Relaxed structures from a DFT study of an O vacancy in amorphous InGaZnO4

They can include metastable forms and reference structures, such as a clean host or a free molecule. Learned potentials proposed many of the starting structures, and made any amorphous part.

A periodic cell (Ga24In24O95Zn24, charge +2), relaxed in r2SCAN:
167
Lattice="12.9229 0 0 0 12.9229 0 0 0 12.9229" pbc="T T T"
O 2.145 6.91 0.003
O 0.011 1.727 0.096
Ga 12.87 10.623 0.071
O 5.875 0.783 0.236
Ga 11.116 2.133 0.228
O 11.574 9.48 0.575
In 3.807 0.512 0.749
O 1.678 4.188 0.742
O 8.683 12.909 0.695
O 8.136 5.712 0.929
Ga 9.561 6.944 1.024
O 11.102 0.374 1.137
Ga 3.5 4.19 1.218
O 6.71 10.724 1.396
O 3.475 11.064 1.358
Ga 0.112 0.434 1.521
O 0.49 11.553 1.517
O 5.418 8.02 1.578
In 9.12 4.011 1.749
O 9.249 8.592 1.745
O 2.007 0.823 1.876
Ga 2.047 6.843 1.862
Zn 6.425 1.49 1.963
O 11.05 3.038 1.974
In 12.486 4.688 2.037
O 7.219 3.254 2.098
O 10.51 5.793 2.164
O 3.579 5.858 2.219
Ga 5.147 11.155 2.195
Ga 9.653 12.824 2.26
In 7.293 8.924 2.355
Zn 10.835 9.678 2.35
O 4.926 0.016 2.547
O 2.484 8.466 2.646
Zn 2.148 11.763 2.586
O 3.664 3.239 2.819
O 0.599 6.307 2.805
Ga 4.288 8.305 2.986
O 10.115 11.321 3.185
O 12.708 0.607 3.398
O 9.471 1.202 3.541
In 1.99 2.19 3.593
O 4.873 9.983 3.56
O 0.264 3.38 3.676
O 7.771 7.213 3.665
Zn 9.554 6.226 3.8
In 11.365 2.104 3.868
Zn 4.023 4.877 3.889
O 12.149 9.653 3.934
O 6.462 1.657 3.971
Ga 7.092 3.471 4.013
O 8.868 4.355 3.96
Zn 1.218 9.244 3.955
O 1.573 11.158 4.272
Zn 4.897 0.661 4.437
O 7.687 9.796 4.377
O 5.902 4.798 4.488
O 4.802 7.443 4.544
In 12.412 11.781 4.503
Zn 0.939 6.337 4.732
Ga 6.407 6.53 4.688
O 3.042 0.924 4.757
Zn 8.076 0.99 4.86
Zn 9.212 11.09 4.935
Zn 5.855 10.307 5.145
O 10.099 7.392 5.224
O 2.835 5.514 5.321
Ga 8.444 8.363 5.394
O 1.593 8.043 5.468
Zn 11.257 9.016 5.532
O 12.387 5.594 5.606
Zn 9.541 3.796 5.675
O 4.913 12.074 5.722
O 7.883 2.756 5.831
Zn 0.032 3.833 5.811
Zn 3.382 7.374 5.846
O 11.227 2.739 5.85
O 10.889 11.972 5.944
In 2.662 12.182 5.911
O 8.025 12.348 5.936
O 1.789 3.044 6.207
O 7.172 7.288 6.22
O 0.636 12.85 6.317
O 9.428 9.562 6.508
Zn 11.008 6.246 6.683
Ga 2.875 4.422 6.801
O 5.82 9.933 7.037
Zn 6.366 12.023 7.042
Zn 1.185 9.018 7.095
O 12.292 9.652 7.105
O 2.375 10.509 7.06
O 9.88 4.734 7.326
O 4.537 3.825 7.367
In 1.014 1.613 7.611
Ga 7.635 2.227 7.572
In 9.383 12.365 7.567
O 3.962 7.835 7.687
In 12.414 11.727 7.683
Zn 4.03 10.083 7.77
O 6.244 1.053 7.894
In 6.103 8.031 7.856
O 2.876 0.727 8.005
O 9.256 1.469 8.016
In 10.98 2.662 8.094
O 12.913 3.432 8.153
O 2.25 5.452 8.246
O 11.228 7.266 8.274
In 4.445 2.036 8.413
In 10.479 9.242 8.396
O 12.097 0.854 8.549
O 7.479 3.633 8.738
Zn 5.795 4.691 8.663
O 7.579 11.813 8.709
O 6.759 6.31 8.821
O 10.62 11.302 8.811
Ga 8.895 4.82 8.863
Ga 2.888 7.037 8.974
O 1.361 8.158 9.017
Zn 0.851 4.603 9.331
Ga 12.575 7.437 9.487
O 3.968 10.869 9.532
O 0.827 11.693 9.472
Ga 6.499 0.01 9.774
O 10.21 3.643 9.837
O 6.359 8.973 9.779
In 2.805 12.629 9.933
O 9.094 8.891 9.998
O 4.778 0.797 10.128
O 4.764 3.607 10.082
Zn 0.836 9.913 10.184
Zn 8.11 10.595 10.178
O 9.049 5.855 10.324
O 11.984 9.015 10.264
In 7.658 7.381 10.443
In 12.503 0.309 10.548
O 1.402 1.386 10.471
O 12.774 5.911 10.476
O 3.79 6.624 10.522
Ga 5.232 10.139 10.63
O 7.402 1.223 10.776
O 1.989 4.393 11.027
Ga 3.825 4.853 11.017
In 8.852 2.582 11.051
O 6.438 11.479 11.109
In 10.781 5.289 11.421
O 10.537 1.136 11.5
In 5.628 2.228 11.614
In 10.444 9.195 11.746
O 9.231 10.932 11.798
O 7.121 3.671 11.926
O 11.901 11.762 11.876
O 6.431 6.889 12.005
O 4.27 9.383 12.009
O 3.028 12.335 12.012
O 1.364 9.916 12.063
In 1.716 2.549 12.175
Ga 1.052 5.544 12.274
O 10.214 7.173 12.275
Ga 10.145 12.419 12.4
O 9.932 3.526 12.634
In 4.454 7.377 12.644
Ga 2.983 10.575 12.574
Ga 6.751 5.239 12.737
O 3.725 2.509 12.819
O 4.644 5.061 12.755
O 12.31 5.04 12.866
Zn 7.102 12.038 12.894

A periodic cell (Ga24In24O95Zn24, charge +2), relaxed in HSE06:
167
Lattice="12.9229 0 0 0 12.9229 0 0 0 12.9229" pbc="T T T"
O 2.151 6.907 0.009
Ga 12.863 10.628 0.058
O 5.88 0.806 0.247
O 0.013 1.789 0.174
Ga 11.116 2.139 0.246
O 11.559 9.494 0.552
In 3.814 0.516 0.741
O 1.693 4.202 0.744
O 8.701 12.866 0.682
O 8.129 5.708 0.927
Ga 9.544 6.944 1.02
O 11.1 0.387 1.137
Ga 3.509 4.205 1.223
O 6.692 10.719 1.407
O 3.465 11.029 1.363
Ga 0.104 0.441 1.526
O 0.48 11.565 1.494
O 5.418 8.02 1.567
O 9.228 8.582 1.749
In 9.118 4.029 1.765
O 2.012 0.817 1.871
Ga 2.051 6.832 1.864
Zn 6.413 1.514 1.974
O 11.027 3.056 1.993
In 12.471 4.689 2.036
O 7.242 3.255 2.123
O 10.498 5.804 2.162
O 3.584 5.859 2.227
Ga 5.127 11.142 2.198
Ga 9.663 12.811 2.249
Zn 10.824 9.672 2.335
In 7.287 8.932 2.367
O 4.902 0.004 2.535
Zn 2.13 11.759 2.559
O 2.485 8.447 2.653
O 3.662 3.249 2.818
O 0.607 6.282 2.802
Ga 4.289 8.287 2.978
O 10.101 11.309 3.174
O 12.685 0.581 3.396
O 9.474 1.179 3.534
In 2.004 2.188 3.564
O 0.269 3.347 3.644
O 4.885 9.96 3.555
O 7.758 7.222 3.676
Zn 9.539 6.235 3.801
In 11.362 2.084 3.853
Zn 4.032 4.882 3.899
O 12.141 9.653 3.931
O 6.446 1.663 3.972
Ga 7.099 3.476 4.029
O 8.873 4.363 3.976
Zn 1.215 9.237 3.951
O 1.556 11.158 4.251
Zn 4.879 0.659 4.428
O 7.684 9.79 4.381
O 5.914 4.804 4.5
O 4.793 7.43 4.538
In 12.401 11.765 4.495
Zn 0.945 6.333 4.734
Ga 6.403 6.538 4.703
O 3.022 0.93 4.76
Zn 8.069 0.988 4.844
Zn 9.207 11.089 4.931
Zn 5.848 10.307 5.147
O 10.091 7.388 5.233
O 2.841 5.508 5.336
Ga 8.441 8.363 5.401
O 1.588 8.042 5.467
Zn 11.258 9.014 5.534
O 12.402 5.583 5.614
Zn 9.55 3.771 5.681
O 4.902 12.076 5.714
O 7.882 2.747 5.82
O 11.238 2.716 5.828
Zn 0.026 3.814 5.763
Zn 3.377 7.372 5.849
O 10.901 11.97 5.937
In 2.649 12.162 5.864
O 8.03 12.352 5.935
O 1.775 3.055 6.213
O 7.153 7.316 6.229
O 0.65 12.838 6.325
O 9.437 9.56 6.497
Zn 11.014 6.234 6.681
Ga 2.864 4.419 6.815
O 5.808 9.95 7.043
O 2.39 10.51 7.026
Zn 6.364 12.045 7.038
Zn 1.19 9.025 7.092
O 12.299 9.665 7.102
O 9.917 4.701 7.332
O 4.516 3.821 7.391
In 1.017 1.606 7.577
Ga 7.637 2.229 7.565
In 9.383 12.37 7.558
O 3.95 7.841 7.694
In 12.416 11.726 7.676
Zn 4.024 10.113 7.788
O 6.243 1.069 7.894
In 6.081 8.059 7.861
O 9.267 1.473 7.975
O 2.86 0.783 8.075
In 10.996 2.642 8.094
O 12.92 3.387 8.189
O 11.246 7.292 8.247
O 2.245 5.451 8.257
In 4.453 2.046 8.438
In 10.48 9.246 8.382
O 12.107 0.839 8.546
O 7.484 3.66 8.691
Zn 5.797 4.699 8.658
O 7.583 11.835 8.711
O 6.696 6.35 8.831
O 10.617 11.299 8.778
Ga 8.942 4.772 8.872
Ga 2.884 7.035 8.979
O 1.356 8.152 9.018
Zn 0.843 4.6 9.335
Ga 12.571 7.438 9.48
O 3.974 10.895 9.544
O 0.835 11.69 9.465
Ga 6.514 0.02 9.789
O 10.203 3.607 9.845
O 6.375 8.999 9.781
O 9.098 8.874 9.975
In 2.807 12.647 9.959
O 4.8 0.808 10.138
O 4.772 3.615 10.1
Zn 0.832 9.911 10.182
Zn 8.107 10.583 10.164
O 9.071 5.857 10.293
O 11.982 9.009 10.265
In 7.661 7.37 10.41
In 12.51 0.295 10.527
O 12.746 5.906 10.464
O 3.772 6.618 10.532
O 1.393 1.344 10.571
Ga 5.239 10.157 10.632
O 7.409 1.254 10.764
O 1.982 4.388 11.043
Ga 3.817 4.851 11.027
In 8.868 2.575 11.093
O 6.449 11.488 11.115
In 10.785 5.301 11.432
O 10.545 1.145 11.518
In 5.635 2.234 11.616
In 10.441 9.18 11.726
O 9.265 10.923 11.756
O 7.127 3.667 11.938
O 11.913 11.789 11.877
O 6.444 6.883 11.981
O 4.274 9.377 11.994
O 3.089 12.317 12.019
O 1.365 9.936 12.06
In 1.712 2.556 12.212
Ga 1.064 5.541 12.29
O 10.196 7.172 12.274
Ga 10.15 12.415 12.383
O 9.945 3.54 12.645
In 4.478 7.383 12.627
Ga 2.991 10.563 12.575
Ga 6.754 5.242 12.727
O 3.724 2.508 12.825
O 4.651 5.069 12.758
O 12.317 5.063 12.875
Zn 7.089 12.037 12.912

A periodic cell (Ga24In24O95Zn24, charge +2), relaxed in r2SCAN:
167
Lattice="12.9229 0 0 0 12.9229 0 0 0 12.9229" pbc="T T T"
O 12.258 4.872 0.029
O 1.962 6.863 0.016
Zn 7.396 11.809 0.02
Ga 12.87 10.581 0.066
O 5.883 0.772 0.197
O 0.049 1.711 0.234
Ga 11.177 2.187 0.277
O 11.396 9.681 0.563
In 3.901 0.425 0.745
Ga 9.759 7.222 0.686
O 1.645 4.051 0.762
O 8.708 5.665 0.753
O 10.957 0.404 1.068
Ga 3.469 4.133 1.225
O 6.683 10.462 1.289
O 3.533 10.939 1.346
O 8.167 0.071 1.423
O 5.081 7.932 1.446
O 0.469 11.513 1.538
Ga 0.196 0.404 1.567
In 7.094 8.459 1.551
O 2.096 0.72 1.936
In 9.196 3.981 1.909
Ga 1.941 6.848 1.878
Zn 6.724 1.259 1.952
O 11.162 3.11 2.045
In 12.877 4.397 2.026
O 3.415 5.799 2.23
Ga 5.236 11.025 2.192
O 7.375 3.185 2.32
O 10.213 7.822 2.319
Ga 9.671 12.84 2.366
Zn 11.004 9.586 2.454
Zn 2.203 11.643 2.544
O 5.016 12.8 2.538
O 2.4 8.452 2.684
O 3.709 3.221 2.844
O 0.493 6.237 2.818
Ga 4.213 8.332 2.997
O 7.541 7.247 3.196
O 10.326 11.338 3.204
O 12.685 0.616 3.375
O 4.913 9.93 3.615
O 9.679 1.224 3.674
In 2.123 2.097 3.652
Zn 9.471 6.792 3.726
O 0.429 3.318 3.794
O 9.53 4.885 3.795
Zn 3.942 4.929 3.894
In 11.481 2.201 3.982
O 12.284 9.633 3.994
O 6.443 1.538 4.062
Ga 6.805 3.357 4.078
Zn 1.324 9.287 4.075
O 1.606 11.207 4.271
Zn 4.927 0.453 4.413
O 5.853 4.856 4.424
In 12.377 11.769 4.432
Ga 6.402 6.616 4.466
O 4.707 7.374 4.5
Zn 0.847 6.345 4.74
O 7.87 9.835 4.69
O 3.151 0.916 4.903
Zn 8.195 1.143 4.851
Zn 9.229 11.191 4.855
Zn 5.982 10.225 5.199
O 2.732 5.492 5.328
O 10.04 7.667 5.488
O 7.981 3.056 5.631
Zn 9.61 4.201 5.564
O 1.52 8.028 5.552
Zn 11.517 8.894 5.555
O 12.349 5.724 5.802
Zn 3.318 7.337 5.838
O 4.924 11.888 5.77
O 11.189 2.952 5.891
Ga 8.42 8.553 5.87
O 8.119 12.489 5.917
Zn 0.033 3.96 6.017
O 10.861 11.741 5.955
In 2.641 12.149 5.962
O 7.188 7.163 6.067
O 1.766 3.053 6.295
O 0.605 12.84 6.279
Ga 2.839 4.455 6.846
Zn 10.961 6.328 6.91
Zn 6.358 12.433 6.892
O 2.47 10.401 7.019
O 5.939 9.641 7.089
Zn 1.202 8.992 7.231
O 12.262 9.58 7.206
O 6.165 1.4 7.34
Ga 7.642 2.449 7.39
O 4.497 3.931 7.442
O 9.708 4.871 7.442
O 8.859 9.509 7.375
In 0.99 1.61 7.627
In 12.38 11.716 7.618
In 9.356 12.434 7.621
O 3.924 7.671 7.684
Zn 4.176 10.076 7.702
In 6.029 7.673 7.787
O 9.201 1.579 7.905
O 2.871 0.71 7.989
In 10.872 2.821 8.085
O 12.835 3.466 8.166
O 2.118 5.457 8.249
In 4.476 2.02 8.334
O 12.037 0.915 8.431
O 11.129 7.245 8.572
In 10.542 9.301 8.61
O 7.358 11.944 8.565
O 7.452 3.608 8.791
Zn 5.77 4.651 8.783
Zn 7.561 10.025 8.754
O 6.974 6.205 8.888
O 10.656 11.434 8.852
Ga 8.639 5.039 8.988
Ga 2.793 7.001 8.998
O 1.3 8.155 9.132
Zn 0.765 4.611 9.353
O 0.859 11.686 9.355
O 4.014 10.823 9.48
O 6.242 8.829 9.7
Ga 12.496 7.497 9.768
O 10.135 3.808 9.885
In 2.878 12.588 9.905
O 4.885 0.724 9.999
O 4.739 3.505 10.101
O 8.983 9.1 10.08
Ga 6.532 12.692 10.056
Zn 0.829 9.977 10.214
In 12.519 0.297 10.367
O 1.421 1.33 10.42
O 11.936 9.167 10.362
O 3.753 6.48 10.465
O 12.793 5.891 10.582
Ga 5.19 10.048 10.652
O 7.457 1.134 10.781
O 8.701 5.757 10.79
In 7.663 7.678 10.805
In 8.897 2.502 11.007
O 1.862 4.274 11.027
Ga 3.691 4.702 10.992
O 6.362 11.316 11.257
O 10.698 1.192 11.409
In 10.751 5.213 11.495
In 5.647 2.181 11.616
In 10.18 9.426 11.8
O 12.089 11.807 11.813
O 4.177 9.19 11.914
O 7.208 3.542 11.954
O 3.069 12.238 11.987
O 6.369 6.702 12.103
O 10.756 7.223 12.093
O 1.359 9.856 12.09
In 1.723 2.431 12.157
O 9.184 11.288 12.164
Ga 7.473 5.261 12.316
Ga 0.938 5.486 12.252
Ga 10.447 12.5 12.345
In 4.287 7.137 12.577
Ga 3.016 10.473 12.565
O 9.889 3.398 12.701
O 4.309 4.979 12.7
O 3.688 2.392 12.799
O 8.456 8.406 12.882

A periodic cell (Ga24In24O95Zn24, charge +2), relaxed in HSE06:
167
Lattice="12.9229 0 0 0 12.9229 0 0 0 12.9229" pbc="T T T"
O 12.257 4.867 0.019
O 1.95 6.862 0.013
Zn 7.453 11.716 0.039
Ga 12.881 10.594 0.051
O 5.862 0.862 0.221
O 0.037 1.748 0.292
Ga 11.162 2.189 0.295
O 11.424 9.671 0.549
In 3.904 0.462 0.744
Ga 9.747 7.214 0.69
O 1.639 4.071 0.768
O 8.698 5.662 0.752
O 10.927 0.412 1.054
Ga 3.462 4.143 1.223
O 6.658 10.424 1.289
O 8.146 0.016 1.444
O 5.071 7.91 1.428
O 3.509 10.862 1.363
In 7.073 8.432 1.539
O 0.471 11.534 1.514
Ga 0.203 0.416 1.582
O 2.097 0.729 1.945
Zn 6.751 1.273 1.934
In 9.199 4.014 1.929
Ga 1.931 6.834 1.87
In 12.874 4.384 2.018
O 11.141 3.129 2.059
O 3.409 5.8 2.224
Ga 5.208 10.996 2.18
O 7.41 3.181 2.336
O 10.228 7.806 2.31
Zn 11.011 9.574 2.438
Ga 9.669 12.828 2.361
Zn 2.201 11.65 2.524
O 4.965 12.764 2.519
O 2.391 8.425 2.688
O 3.704 3.235 2.843
O 0.495 6.208 2.814
Ga 4.202 8.31 2.981
O 7.534 7.263 3.195
O 10.314 11.322 3.193
O 12.641 0.586 3.371
In 2.146 2.109 3.65
O 4.923 9.895 3.605
O 9.684 1.201 3.672
Zn 9.473 6.815 3.735
O 0.428 3.272 3.755
O 9.517 4.907 3.808
Zn 3.953 4.95 3.89
O 6.433 1.532 4.039
In 11.477 2.187 3.974
O 12.276 9.629 3.994
Ga 6.801 3.349 4.075
Zn 1.313 9.274 4.062
O 1.588 11.201 4.25
Zn 4.918 0.438 4.39
O 5.869 4.855 4.413
In 12.362 11.749 4.417
Ga 6.404 6.619 4.463
O 4.698 7.343 4.475
Zn 0.848 6.338 4.742
O 7.873 9.842 4.724
Zn 8.188 1.141 4.834
O 3.138 0.902 4.898
Zn 9.227 11.199 4.853
Zn 5.976 10.217 5.197
O 2.733 5.48 5.334
O 10.037 7.689 5.496
O 1.527 8.027 5.546
O 7.97 3.041 5.625
Zn 9.601 4.183 5.564
Zn 11.507 8.928 5.572
O 12.353 5.72 5.808
Zn 3.322 7.324 5.835
O 4.93 11.89 5.768
O 11.184 2.937 5.878
Ga 8.413 8.556 5.891
O 10.878 11.725 5.945
In 2.627 12.124 5.916
O 8.133 12.503 5.929
Zn 0.011 3.954 6.028
O 7.167 7.181 6.066
O 1.748 3.056 6.288
O 0.619 12.826 6.289
Ga 2.831 4.444 6.847
Zn 10.954 6.332 6.902
Zn 6.364 12.45 6.893
O 2.494 10.407 7
O 5.931 9.643 7.094
Zn 1.215 9.002 7.218
O 12.275 9.599 7.218
O 6.16 1.409 7.353
Ga 7.64 2.449 7.387
O 9.71 4.87 7.444
O 8.859 9.481 7.406
O 4.478 3.922 7.459
In 0.989 1.6 7.593
In 12.381 11.722 7.618
In 9.354 12.451 7.624
O 3.936 7.631 7.681
Zn 4.191 10.132 7.719
In 6.026 7.691 7.795
O 9.208 1.589 7.89
O 2.856 0.768 8.059
In 10.872 2.821 8.089
O 12.829 3.443 8.171
O 2.111 5.443 8.25
O 12.052 0.913 8.433
In 4.484 2.028 8.358
O 11.15 7.271 8.548
In 10.548 9.307 8.62
O 7.364 11.961 8.579
O 7.444 3.625 8.761
Zn 5.764 4.659 8.779
Zn 7.579 10.043 8.773
O 10.648 11.436 8.824
O 6.972 6.22 8.876
Ga 8.632 5.04 8.98
Ga 2.794 6.986 8.988
O 1.31 8.148 9.118
Zn 0.758 4.604 9.351
O 0.865 11.695 9.352
O 4.034 10.865 9.497
Ga 12.512 7.499 9.743
O 6.26 8.849 9.707
O 10.128 3.802 9.888
In 2.885 12.616 9.943
O 4.903 0.744 10.018
O 4.739 3.518 10.114
O 9.005 9.089 10.101
Ga 6.546 12.71 10.077
Zn 0.828 9.983 10.205
In 12.532 0.299 10.36
O 11.943 9.157 10.359
O 1.418 1.298 10.515
O 3.733 6.47 10.466
O 12.783 5.897 10.572
Ga 5.204 10.067 10.659
O 7.47 1.158 10.783
O 8.709 5.766 10.774
In 7.67 7.68 10.793
In 8.91 2.508 11.028
O 1.846 4.272 11.036
Ga 3.673 4.696 11.003
O 6.382 11.327 11.268
O 10.708 1.196 11.409
In 10.754 5.21 11.491
In 5.656 2.209 11.613
In 10.201 9.396 11.808
O 12.102 11.82 11.803
O 7.218 3.559 11.934
O 4.187 9.19 11.899
O 3.129 12.232 12.012
O 6.376 6.703 12.077
O 10.741 7.207 12.101
O 1.371 9.884 12.075
In 1.699 2.452 12.193
Ga 0.926 5.497 12.245
O 9.229 11.263 12.168
Ga 7.484 5.271 12.299
Ga 10.463 12.502 12.331
In 4.292 7.137 12.554
Ga 3.031 10.466 12.568
O 9.893 3.405 12.705
O 4.3 4.993 12.7
O 3.66 2.417 12.807
O 8.449 8.396 12.893

A periodic cell (Ga24In24O95Zn24, charge +2), relaxed in r2SCAN:
167
Lattice="12.9229 0 0 0 12.9229 0 0 0 12.9229" pbc="T T T"
O 12.918 1.673 0.079
Ga 12.893 10.608 0.067
O 5.846 0.771 0.219
Ga 11.111 2.113 0.231
O 11.598 9.459 0.575
In 3.776 0.482 0.727
O 8.66 12.898 0.694
O 1.577 4.153 0.751
O 8.362 5.71 0.791
Ga 9.758 6.953 0.992
O 11.081 0.351 1.132
Ga 3.41 4.243 1.183
O 3.469 11.037 1.331
O 6.705 10.704 1.36
Ga 0.098 0.416 1.535
O 0.471 11.533 1.531
O 5.44 7.998 1.556
O 9.296 8.571 1.711
In 9.156 4.001 1.76
Ga 1.963 6.888 1.823
O 1.989 0.797 1.89
Zn 6.427 1.479 1.933
O 11.068 3.013 1.981
In 12.532 4.638 2.025
O 7.294 3.197 2.107
O 10.592 5.792 2.197
O 3.517 5.924 2.19
Ga 5.143 11.127 2.17
In 7.319 8.897 2.293
Zn 10.845 9.702 2.34
Ga 9.627 12.828 2.265
O 4.908 12.911 2.526
O 2.454 8.498 2.604
Zn 2.151 11.729 2.573
O 3.597 3.279 2.776
O 0.568 6.298 2.82
Ga 4.262 8.274 2.93
O 10.092 11.32 3.181
O 12.669 0.618 3.402
O 4.838 9.954 3.526
O 9.463 1.196 3.556
In 1.97 2.188 3.589
O 7.779 7.197 3.609
O 0.243 3.384 3.733
Zn 3.984 4.902 3.844
Zn 9.564 6.225 3.778
In 11.337 2.123 3.908
Zn 1.216 9.261 3.943
O 12.141 9.668 3.933
O 6.427 1.646 3.95
Ga 7.079 3.456 3.984
O 8.857 4.37 3.97
O 7.669 9.778 4.33
O 1.563 11.175 4.273
Zn 4.873 0.634 4.411
O 5.877 4.782 4.422
O 4.78 7.411 4.492
In 12.402 11.791 4.509
Ga 6.394 6.51 4.6
Zn 0.881 6.332 4.736
O 3.034 0.949 4.772
Zn 8.04 0.993 4.843
Zn 9.186 11.078 4.925
Zn 5.821 10.278 5.1
O 10.084 7.377 5.223
O 2.794 5.49 5.295
Ga 8.425 8.351 5.347
O 1.571 8.047 5.442
Zn 11.244 8.993 5.506
Zn 9.452 3.863 5.731
O 4.886 12.049 5.699
O 7.837 2.753 5.832
O 12.411 5.64 5.775
Zn 3.351 7.351 5.786
O 11.141 2.808 5.878
Zn 12.913 3.846 5.866
In 2.638 12.2 5.923
O 8.007 12.349 5.918
O 10.867 11.977 5.95
O 7.154 7.25 6.148
O 1.737 3.025 6.254
O 0.603 12.847 6.324
O 9.396 9.554 6.469
Zn 10.916 6.232 6.731
Ga 2.833 4.412 6.785
O 5.809 9.895 6.986
O 2.366 10.5 7.049
Zn 6.345 11.996 7.006
Zn 1.163 9.021 7.068
O 12.254 9.63 7.098
O 4.5 3.83 7.356
O 9.705 4.8 7.411
In 9.361 12.399 7.547
Ga 7.569 2.214 7.567
O 3.949 7.779 7.626
In 0.96 1.602 7.658
Zn 4.032 10.069 7.737
In 12.372 11.719 7.678
In 6.073 7.961 7.758
O 6.191 1.02 7.865
O 2.84 0.706 7.991
O 9.195 1.487 8.062
In 10.896 2.71 8.121
O 12.832 3.426 8.164
O 2.191 5.437 8.22
O 11.09 7.245 8.348
In 4.402 2.025 8.393
In 10.438 9.253 8.357
O 12.022 0.853 8.546
Zn 5.724 4.683 8.675
O 6.941 6.226 8.732
O 7.556 11.806 8.681
O 7.362 3.564 8.782
O 10.558 11.301 8.805
Ga 8.632 4.907 8.922
Ga 2.845 7.025 8.923
O 1.312 8.139 8.982
Zn 0.777 4.623 9.301
O 0.792 11.677 9.445
Ga 12.516 7.443 9.48
O 3.937 10.83 9.515
O 6.217 8.88 9.664
Ga 6.441 12.897 9.75
O 10.107 3.724 9.847
In 2.781 12.599 9.92
O 9.06 8.928 9.989
O 4.742 0.777 10.108
O 4.692 3.591 10.066
O 11.967 9.049 10.221
Zn 0.843 9.895 10.158
Zn 8.184 10.704 10.179
O 1.367 1.357 10.434
O 3.786 6.593 10.425
In 7.61 7.498 10.376
In 12.47 0.279 10.534
O 12.693 5.91 10.46
Ga 5.197 10.077 10.604
O 8.679 5.665 10.675
O 7.364 1.132 10.79
In 8.841 2.475 11.014
O 1.866 4.366 10.997
Ga 3.695 4.838 10.964
O 6.425 11.404 11.075
In 10.73 5.219 11.404
O 10.535 1.095 11.473
In 5.573 2.224 11.601
In 10.479 9.214 11.731
O 9.242 10.923 11.814
O 7.145 3.557 11.902
O 6.452 6.822 11.927
O 11.896 11.729 11.878
O 4.277 9.283 11.997
O 1.366 9.9 12.036
O 3.035 12.273 11.986
In 1.673 2.53 12.147
O 10.337 7.173 12.2
Ga 7.375 5.286 12.254
Ga 0.949 5.53 12.253
Ga 10.151 12.407 12.428
O 9.895 3.441 12.629
Ga 3.006 10.506 12.551
O 4.346 5.079 12.679
In 4.512 7.246 12.664
O 3.668 2.454 12.779
O 12.232 4.953 12.845
O 1.968 6.92 12.898
Zn 7.071 12.045 12.865
